Relaxed structures from a DFT study of Ti on Ga's site at the threading edge (a-type) dislocation in GaN (P63mc)

They can include metastable forms and reference structures, such as a clean host or a free molecule. Learned potentials proposed many of the starting structures, and made any amorphous part.

The defect in the dipole's cell (Ga339N340Ti, charge -1), relaxed in r2SCAN:
680
Lattice="27.1054 0 -0.0001 1.511 27.6512 -0.0001 0 0 10.3674" pbc="T T T"
Ga 12.82 1.766 -0.001
Ga 26.248 1.752 0
Ga 2.557 1.937 0.001
Ga 9.425 1.949 0
Ga 4.122 4.734 0.002
Ga 7.867 4.752 0.002
Ga 24.165 9.845 -0.001
Ga 14.91 9.934 0
Ga 27.196 10.036 0
Ga 11.897 10.126 0.001
Ga 10.527 13.119 0.001
Ga 4.452 13.261 0
Ga 7.515 13.281 0.001
Ga 12.077 15.858 0.002
Ga 2.899 15.969 0.001
Ga 9.046 16.009 0.004
Ga 5.97 16.05 0.003
Ga 13.679 18.606 0
Ga 1.291 18.683 0.001
Ga 10.613 18.744 0.003
Ga 4.387 18.793 0.003
Ga 7.506 18.812 0.004
Ga 15.431 21.318 0.005
Ga 26.629 21.356 0.006
Ga 2.705 21.495 0.002
Ga 9.101 21.544 0.003
Ga 12.283 21.455 0.002
Ga 5.904 21.56 0.003
Ga 21.047 23.639 0.003
Ga 24.57 23.917 0.003
Ga 14.118 24.095 -0.001
Ga 27.971 24.116 0.001
Ga 10.796 24.235 0
Ga 4.207 24.251 0.001
Ga 7.505 24.29 0.001
Ga 15.936 26.659 0
Ga 26.146 26.665 0.002
Ga 2.449 26.849 0.002
Ga 12.546 26.846 0.001
Ga 5.837 26.999 0
Ga 9.173 26.998 0
N 17.978 9.809 1.944
N 21.077 9.773 1.942
N 14.906 9.947 1.947
N 24.17 9.852 1.942
N 27.212 10.046 1.943
N 11.879 10.14 1.946
N 3.036 10.371 1.925
N 8.944 10.414 1.926
N 5.989 10.646 1.903
N 19.526 12.554 1.93
N 22.573 12.576 1.929
N 16.502 12.696 1.94
N 25.584 12.766 1.937
N 13.509 12.91 1.944
N 1.438 13.061 1.936
N 10.533 13.13 1.94
N 4.44 13.288 1.931
N 7.527 13.309 1.932
N 21.035 15.29 1.897
N 18.043 15.419 1.928
N 24.028 15.462 1.926
N 15.081 15.679 1.94
N 26.978 15.777 1.937
N 12.085 15.875 1.944
N 2.89 15.985 1.94
N 9.057 16.026 1.943
N 5.972 16.064 1.942
N 19.565 18.113 1.907
N 22.486 18.109 1.895
N 16.683 18.437 1.922
N 25.375 18.496 1.925
N 13.673 18.62 1.943
N 1.297 18.694 1.943
N 4.39 18.799 1.947
N 7.51 18.819 1.948
N 10.616 18.755 1.947
N 18.536 21.157 1.924
N 23.519 21.178 1.941
N 19.521 1.521 1.964
N 16.193 1.58 1.965
N 22.857 1.567 1.965
N 12.816 1.745 1.965
N 26.253 1.726 1.965
N 2.562 1.913 1.968
N 9.42 1.928 1.968
N 5.995 2.091 1.975
N 17.883 4.27 1.96
N 21.164 4.256 1.959
N 24.471 4.329 1.961
N 14.588 4.365 1.961
N 0.73 4.493 1.964
N 11.243 4.533 1.965
N 4.169 4.707 1.973
N 7.818 4.726 1.974
N 19.524 7.002 1.953
N 22.732 7.024 1.953
N 16.324 7.067 1.954
N 25.954 7.138 1.954
N 13.122 7.206 1.956
N 2.093 7.356 1.953
N 9.894 7.409 1.955
N 5.212 7.793 1.953
N 6.781 7.804 1.954
N 15.445 21.308 1.96
N 26.624 21.349 1.961
N 2.703 21.488 1.956
N 9.105 21.541 1.955
N 12.289 21.453 1.955
N 5.906 21.554 1.955
N 21.03 23.619 1.978
N 17.491 23.886 1.964
N 24.58 23.901 1.968
N 14.116 24.07 1.961
N 27.976 24.089 1.962
N 4.208 24.23 1.962
N 10.797 24.218 1.961
N 7.507 24.275 1.962
N 19.348 26.448 1.969
N 22.716 26.448 1.969
N 15.932 26.636 1.965
N 26.149 26.637 1.967
N 2.451 26.82 1.965
N 12.546 26.82 1.964
N 5.834 26.974 1.967
N 9.177 26.974 1.967
Ga 19.918 19.972 2.441
Ga 22.157 19.955 2.41
Ga 17.852 0.657 2.59
Ga 21.192 0.655 2.59
Ga 14.471 0.822 2.593
Ga 24.587 0.818 2.594
Ga 0.89 1.002 2.595
Ga 11.083 1.005 2.594
Ga 4.309 1.174 2.592
Ga 7.679 1.176 2.592
Ga 16.219 3.428 2.591
Ga 19.521 3.368 2.591
Ga 22.829 3.412 2.591
Ga 12.883 3.584 2.593
Ga 26.185 3.561 2.593
Ga 2.483 3.751 2.598
Ga 9.499 3.769 2.597
Ga 5.995 3.968 2.598
Ga 17.91 6.114 2.592
Ga 21.135 6.099 2.591
Ga 14.688 6.21 2.592
Ga 24.372 6.17 2.591
Ga 0.528 6.329 2.591
Ga 11.451 6.373 2.592
Ga 3.818 6.53 2.593
Ga 8.176 6.552 2.595
Ga 19.521 8.842 2.592
Ga 16.403 8.91 2.594
Ga 22.65 8.863 2.592
Ga 25.756 8.976 2.595
Ga 13.325 9.051 2.596
Ga 1.7 9.182 2.597
Ga 10.293 9.242 2.598
Ga 4.611 9.55 2.591
Ga 7.379 9.567 2.592
Ga 17.981 11.644 2.591
Ga 21.059 11.605 2.588
Ga 24.131 11.688 2.59
Ga 14.945 11.792 2.594
Ga 27.153 11.891 2.592
Ga 11.947 11.993 2.593
Ga 3.007 12.194 2.592
Ga 8.973 12.236 2.594
Ga 5.988 12.402 2.594
Ga 19.516 14.375 2.58
Ga 22.576 14.399 2.578
Ga 16.496 14.532 2.59
Ga 25.585 14.603 2.588
Ga 13.524 14.761 2.59
Ga 1.438 14.896 2.59
Ga 10.529 14.964 2.594
Ga 4.447 15.094 2.595
Ga 7.507 15.114 2.596
Ga 21.047 17.088 2.562
Ga 18.042 17.245 2.578
Ga 24.02 17.292 2.572
Ga 15.124 17.532 2.584
Ga 26.939 17.619 2.585
Ga 12.109 17.714 2.592
Ga 2.865 17.809 2.594
Ga 5.954 17.886 2.595
Ga 9.05 17.851 2.595
Ga 16.947 20.261 2.584
Ga 25.116 20.31 2.592
Ga 1.143 20.517 2.595
Ga 13.829 20.453 2.594
Ga 4.319 20.626 2.594
Ga 7.502 20.648 2.594
Ga 10.677 20.586 2.593
Ga 19.143 22.903 2.579
Ga 22.929 22.912 2.59
Ga 15.744 23.122 2.586
Ga 26.335 23.156 2.588
Ga 2.573 23.314 2.59
Ga 12.421 23.282 2.589
Ga 5.867 23.386 2.591
Ga 9.139 23.374 2.591
Ga 21.033 25.519 2.584
Ga 17.593 25.711 2.591
Ga 24.479 25.722 2.594
Ga 14.198 25.899 2.592
Ga 27.893 25.913 2.594
Ga 4.171 26.066 2.592
Ga 7.505 26.115 2.592
Ga 10.832 26.056 2.592
N 17.913 6.119 4.545
N 21.128 6.105 4.545
N 14.711 6.21 4.545
N 24.348 6.175 4.544
N 0.447 6.32 4.541
N 11.535 6.361 4.542
N 3.562 6.488 4.522
N 8.439 6.508 4.523
N 19.517 8.835 4.537
N 16.404 8.899 4.538
N 22.644 8.856 4.536
N 13.342 9.035 4.538
N 25.741 8.963 4.535
N 1.663 9.162 4.532
N 10.334 9.219 4.535
N 4.54 9.534 4.503
N 7.454 9.551 4.504
N 17.969 11.625 4.529
N 21.057 11.589 4.527
N 24.141 11.668 4.528
N 14.938 11.775 4.535
N 27.159 11.875 4.532
N 11.943 11.971 4.537
N 3.005 12.187 4.524
N 8.979 12.229 4.526
N 5.99 12.366 4.514
N 19.5 14.343 4.51
N 22.589 14.366 4.509
N 16.49 14.519 4.527
N 25.593 14.591 4.525
N 13.515 14.74 4.535
N 1.447 14.882 4.53
N 10.521 14.951 4.535
N 4.455 15.076 4.529
N 7.501 15.097 4.531
N 21.04 17.009 4.471
N 18.073 17.239 4.501
N 23.996 17.287 4.501
N 15.14 17.513 4.532
N 26.928 17.605 4.53
N 12.113 17.701 4.539
N 2.863 17.799 4.537
N 9.046 17.841 4.539
N 5.951 17.878 4.538
N 20.243 19.864 4.493
N 21.816 19.872 4.485
N 17.108 20.244 4.536
N 24.956 20.298 4.545
N 13.882 20.446 4.549
N 28.197 20.516 4.549
N 4.303 20.629 4.548
N 10.691 20.585 4.548
N 7.501 20.65 4.547
N 17.846 0.687 4.558
N 21.196 0.687 4.558
N 14.47 0.847 4.556
N 24.586 0.848 4.557
N 0.889 1.031 4.559
N 11.083 1.03 4.558
N 4.314 1.208 4.563
N 7.675 1.207 4.563
N 16.219 3.446 4.553
N 19.52 3.386 4.553
N 22.828 3.434 4.553
N 12.89 3.599 4.554
N 26.177 3.582 4.554
N 2.47 3.766 4.561
N 9.513 3.78 4.562
N 5.996 4.028 4.574
N 19.199 22.935 4.553
N 22.865 22.954 4.561
N 15.769 23.131 4.553
N 26.31 23.172 4.555
N 2.565 23.331 4.553
N 12.428 23.294 4.553
N 5.865 23.401 4.552
N 9.14 23.386 4.552
N 21.032 25.567 4.564
N 17.599 25.734 4.559
N 24.472 25.75 4.561
N 14.201 25.92 4.557
N 27.889 25.941 4.558
N 4.174 26.094 4.558
N 7.505 26.136 4.556
N 10.829 26.08 4.557
Ga 4.885 7.712 5.088
Ga 7.111 7.727 5.089
Ga 19.65 18.102 5.143
Ga 19.521 1.54 5.182
Ga 16.191 1.602 5.182
Ga 22.858 1.592 5.183
Ga 26.247 1.749 5.184
Ga 12.821 1.764 5.184
Ga 2.555 1.935 5.184
Ga 9.426 1.946 5.184
Ga 5.995 2.122 5.181
Ga 17.884 4.283 5.181
Ga 21.162 4.271 5.181
Ga 24.463 4.346 5.18
Ga 14.595 4.378 5.18
Ga 0.709 4.506 5.179
Ga 11.265 4.541 5.178
Ga 4.121 4.734 5.185
Ga 7.867 4.751 5.186
Ga 19.523 7.007 5.181
Ga 22.719 7.03 5.18
Ga 16.336 7.069 5.181
Ga 25.909 7.141 5.179
Ga 13.169 7.204 5.179
Ga 1.945 7.349 5.18
Ga 10.044 7.398 5.181
Ga 17.975 9.803 5.183
Ga 21.075 9.77 5.182
Ga 24.165 9.848 5.183
Ga 14.912 9.939 5.184
Ga 27.194 10.042 5.184
Ga 11.897 10.127 5.185
Ga 3.012 10.372 5.18
Ga 8.97 10.412 5.181
Ga 5.99 10.571 5.17
Ga 19.521 12.543 5.179
Ga 22.58 12.567 5.179
Ga 16.498 12.69 5.181
Ga 25.588 12.765 5.18
Ga 13.503 12.893 5.183
Ga 1.443 13.055 5.182
Ga 10.528 13.12 5.185
Ga 4.451 13.262 5.184
Ga 7.515 13.282 5.185
Ga 21.04 15.259 5.169
Ga 18.055 15.422 5.173
Ga 24.018 15.473 5.173
Ga 15.079 15.664 5.181
Ga 26.98 15.768 5.181
Ga 12.08 15.86 5.186
Ga 2.895 15.97 5.186
Ga 9.047 16.01 5.188
Ga 5.969 16.051 5.187
Ga 22.415 18.128 5.159
Ga 16.731 18.416 5.185
Ga 25.328 18.475 5.189
Ga 13.697 18.602 5.187
Ga 1.272 18.68 5.188
Ga 10.62 18.744 5.188
Ga 4.379 18.792 5.188
Ga 7.506 18.812 5.188
Ga 18.847 21.099 5.175
Ga 23.201 21.114 5.188
Ga 15.56 21.286 5.177
Ga 26.509 21.33 5.182
Ga 12.327 21.448 5.184
Ga 2.663 21.488 5.185
Ga 9.112 21.542 5.185
Ga 5.894 21.557 5.186
Ga 21.034 23.679 5.19
Ga 17.523 23.883 5.188
Ga 24.548 23.9 5.191
Ga 14.136 24.076 5.183
Ga 27.953 24.098 5.186
Ga 4.2 24.244 5.185
Ga 10.803 24.228 5.184
Ga 7.505 24.286 5.185
Ga 19.347 26.476 5.182
Ga 22.719 26.478 5.183
Ga 15.94 26.654 5.185
Ga 26.141 26.658 5.187
Ga 2.444 26.842 5.186
Ga 12.551 26.838 5.184
Ga 5.835 26.995 5.184
Ga 9.174 26.994 5.184
N 19.572 18.093 7.042
N 19.521 1.521 7.147
N 16.193 1.58 7.149
N 22.857 1.566 7.149
N 12.817 1.744 7.149
N 26.252 1.725 7.148
N 17.883 4.27 7.143
N 21.164 4.256 7.143
N 24.471 4.329 7.144
N 14.588 4.365 7.145
N 0.73 4.492 7.148
N 11.243 4.532 7.148
N 19.524 7.002 7.136
N 22.732 7.024 7.136
N 16.324 7.067 7.138
N 25.954 7.138 7.138
N 13.122 7.206 7.14
N 2.093 7.356 7.136
N 9.894 7.409 7.138
N 5.212 7.793 7.136
N 6.781 7.804 7.137
N 17.977 9.808 7.128
N 21.078 9.772 7.126
N 14.906 9.947 7.13
N 24.17 9.852 7.126
N 27.211 10.047 7.126
N 11.879 10.14 7.13
N 3.036 10.371 7.109
N 8.944 10.414 7.11
N 5.989 10.646 7.086
N 19.525 12.553 7.114
N 22.575 12.575 7.113
N 16.501 12.696 7.122
N 25.584 12.768 7.119
N 13.508 12.91 7.128
N 1.438 13.062 7.12
N 10.533 13.13 7.123
N 4.439 13.288 7.115
N 7.527 13.309 7.116
N 21.038 15.28 7.089
N 18.042 15.418 7.105
N 24.026 15.467 7.103
N 15.08 15.68 7.125
N 26.979 15.778 7.121
N 12.085 15.875 7.127
N 2.89 15.985 7.123
N 9.057 16.027 7.126
N 5.972 16.064 7.125
N 22.489 18.13 7.058
N 16.684 18.438 7.122
N 25.372 18.495 7.122
N 13.675 18.618 7.128
N 1.294 18.693 7.127
N 4.389 18.799 7.131
N 7.51 18.819 7.132
N 10.617 18.755 7.131
N 18.567 21.143 7.084
N 23.465 21.162 7.097
N 15.457 21.306 7.117
N 26.606 21.347 7.121
N 2.697 21.488 7.134
N 9.106 21.541 7.136
N 12.293 21.452 7.133
N 5.904 21.554 7.137
N 14.118 24.068 7.143
N 27.974 24.086 7.145
N 4.208 24.229 7.145
N 10.798 24.217 7.144
N 7.506 24.274 7.145
N 15.934 26.634 7.149
N 26.148 26.635 7.15
N 2.45 26.819 7.148
N 12.547 26.819 7.147
N 2.562 1.913 7.151
N 9.42 1.927 7.151
N 5.995 2.091 7.158
N 4.168 4.707 7.156
N 7.819 4.726 7.157
N 21.026 23.621 7.168
N 17.495 23.878 7.151
N 24.577 23.894 7.153
N 19.349 26.448 7.154
N 22.715 26.447 7.155
N 5.834 26.973 7.15
N 9.177 26.974 7.15
Ga 21.048 17.098 7.702
Ga 18.062 17.249 7.745
Ga 19.902 19.922 7.726
Ga 17.852 0.656 7.775
Ga 21.192 0.654 7.775
Ga 14.472 0.82 7.776
Ga 24.586 0.817 7.777
Ga 0.89 1.001 7.778
Ga 11.083 1.005 7.777
Ga 4.309 1.174 7.776
Ga 7.679 1.176 7.775
Ga 16.219 3.428 7.775
Ga 19.521 3.368 7.775
Ga 22.829 3.412 7.775
Ga 12.883 3.584 7.776
Ga 26.184 3.561 7.777
Ga 2.482 3.751 7.781
Ga 9.499 3.769 7.781
Ga 5.995 3.968 7.782
Ga 17.91 6.114 7.775
Ga 21.135 6.098 7.775
Ga 14.688 6.209 7.775
Ga 24.372 6.17 7.775
Ga 0.528 6.329 7.775
Ga 11.451 6.373 7.775
Ga 3.818 6.53 7.777
Ga 8.176 6.551 7.778
Ga 19.521 8.842 7.776
Ga 16.403 8.909 7.778
Ga 22.65 8.863 7.776
Ga 25.757 8.976 7.778
Ga 13.325 9.051 7.779
Ga 1.7 9.182 7.78
Ga 10.292 9.242 7.781
Ga 4.611 9.55 7.775
Ga 7.378 9.566 7.775
Ga 17.98 11.643 7.774
Ga 21.059 11.605 7.77
Ga 24.133 11.687 7.773
Ga 14.945 11.792 7.776
Ga 27.152 11.892 7.774
Ga 11.947 11.993 7.777
Ga 3.007 12.194 7.776
Ga 8.973 12.236 7.777
Ga 5.988 12.402 7.777
Ga 19.513 14.376 7.762
Ga 22.58 14.399 7.762
Ga 16.498 14.533 7.77
Ga 25.582 14.606 7.769
Ga 13.523 14.761 7.775
Ga 1.438 14.896 7.775
Ga 10.529 14.964 7.777
Ga 4.447 15.094 7.779
Ga 7.507 15.114 7.78
Ga 24.006 17.297 7.769
Ga 15.126 17.53 7.774
Ga 26.939 17.619 7.777
Ga 12.11 17.714 7.776
Ga 2.864 17.81 7.778
Ga 5.953 17.886 7.779
Ga 9.05 17.851 7.778
Ga 22.162 19.941 7.822
Ga 16.955 20.271 7.77
Ga 25.097 20.318 7.776
Ga 1.133 20.519 7.77
Ga 13.835 20.455 7.767
Ga 4.316 20.627 7.774
Ga 7.502 20.648 7.775
Ga 10.678 20.587 7.773
Ga 19.146 22.879 7.777
Ga 22.926 22.899 7.786
Ga 15.743 23.117 7.767
Ga 26.335 23.151 7.772
Ga 2.572 23.312 7.773
Ga 12.421 23.281 7.771
Ga 5.867 23.386 7.774
Ga 9.139 23.374 7.774
Ga 21.031 25.514 7.774
Ga 17.595 25.706 7.773
Ga 24.478 25.718 7.776
Ga 14.198 25.897 7.773
Ga 27.892 25.912 7.776
Ga 4.171 26.066 7.775
Ga 7.505 26.115 7.775
Ga 10.832 26.056 7.774
N 21.05 17.026 9.628
N 19.515 19.692 9.599
N 17.848 0.682 9.743
N 21.195 0.683 9.743
N 14.469 0.85 9.74
N 24.589 0.854 9.74
N 0.892 1.036 9.742
N 11.081 1.035 9.741
N 4.315 1.211 9.746
N 7.674 1.21 9.746
N 16.219 3.445 9.737
N 19.52 3.385 9.737
N 22.827 3.433 9.737
N 12.889 3.601 9.737
N 26.178 3.583 9.737
N 2.471 3.768 9.745
N 9.512 3.782 9.745
N 17.913 6.117 9.729
N 21.128 6.104 9.728
N 14.712 6.209 9.729
N 24.348 6.174 9.728
N 0.448 6.32 9.725
N 11.534 6.36 9.726
N 3.563 6.488 9.706
N 8.438 6.509 9.707
N 19.517 8.834 9.72
N 16.404 8.897 9.721
N 22.644 8.854 9.719
N 13.34 9.032 9.721
N 25.742 8.961 9.718
N 1.665 9.159 9.715
N 10.333 9.218 9.718
N 4.54 9.534 9.687
N 7.454 9.55 9.688
N 17.969 11.622 9.713
N 21.059 11.585 9.71
N 24.142 11.664 9.712
N 14.931 11.766 9.717
N 27.166 11.865 9.715
N 11.941 11.97 9.72
N 3.007 12.185 9.708
N 8.979 12.227 9.71
N 5.991 12.364 9.697
N 19.504 14.339 9.695
N 22.594 14.361 9.695
N 16.472 14.496 9.709
N 25.613 14.567 9.707
N 13.51 14.737 9.719
N 1.455 14.878 9.714
N 10.519 14.949 9.718
N 4.459 15.074 9.713
N 7.501 15.095 9.714
N 18.026 17.172 9.683
N 24.051 17.228 9.692
N 15.12 17.508 9.719
N 26.956 17.598 9.716
N 12.101 17.698 9.722
N 2.877 17.796 9.72
N 9.043 17.839 9.722
N 5.956 17.876 9.722
N 22.373 19.826 9.681
N 16.872 20.287 9.716
N 25.183 20.33 9.718
N 1.17 20.521 9.725
N 13.802 20.451 9.725
N 4.328 20.629 9.728
N 7.501 20.649 9.729
N 10.665 20.585 9.728
N 19.157 22.915 9.747
N 15.735 23.152 9.738
N 26.343 23.192 9.741
N 2.579 23.338 9.737
N 12.415 23.301 9.737
N 5.869 23.403 9.736
N 9.137 23.389 9.736
N 17.593 25.742 9.74
N 24.482 25.762 9.742
N 14.193 25.934 9.738
N 27.898 25.954 9.74
N 4.178 26.099 9.741
N 7.505 26.14 9.74
N 10.826 26.085 9.74
N 5.996 4.03 9.758
N 22.918 22.958 9.752
N 21.031 25.545 9.752
Ga 4.885 7.711 10.271
Ga 7.111 7.727 10.273
Ga 21.047 15.263 10.341
Ti 19.61 18.09 10.337
Ga 22.489 18.135 10.335
Ga 16.704 18.44 10.34
Ga 25.352 18.489 10.345
Ga 18.596 21.105 10.347
Ga 19.521 1.538 10.366
Ga 16.192 1.6 10.366
Ga 22.858 1.59 10.366
Ga 5.995 2.124 10.365
Ga 17.884 4.282 10.365
Ga 21.161 4.27 10.365
Ga 24.463 4.346 10.364
Ga 14.596 4.377 10.364
Ga 0.709 4.506 10.362
Ga 11.264 4.542 10.362
Ga 19.523 7.006 10.365
Ga 22.719 7.028 10.364
Ga 16.336 7.067 10.364
Ga 25.909 7.14 10.363
Ga 13.168 7.202 10.363
Ga 1.946 7.347 10.364
Ga 10.044 7.397 10.364
Ga 17.976 9.8 10.366
Ga 21.075 9.767 10.365
Ga 3.013 10.371 10.363
Ga 8.969 10.411 10.365
Ga 5.99 10.57 10.353
Ga 19.524 12.538 10.362
Ga 22.581 12.562 10.362
Ga 16.49 12.675 10.366
Ga 25.596 12.751 10.364
Ga 13.501 12.891 10.366
Ga 1.445 13.052 10.365
Ga 18.035 15.377 10.363
Ga 24.042 15.445 10.361
Ga 15.075 15.661 10.363
Ga 26.986 15.764 10.361
Ga 23.444 21.117 10.355
Ga 17.503 23.896 10.365
Ga 19.349 26.468 10.364
Ga 22.72 26.47 10.365
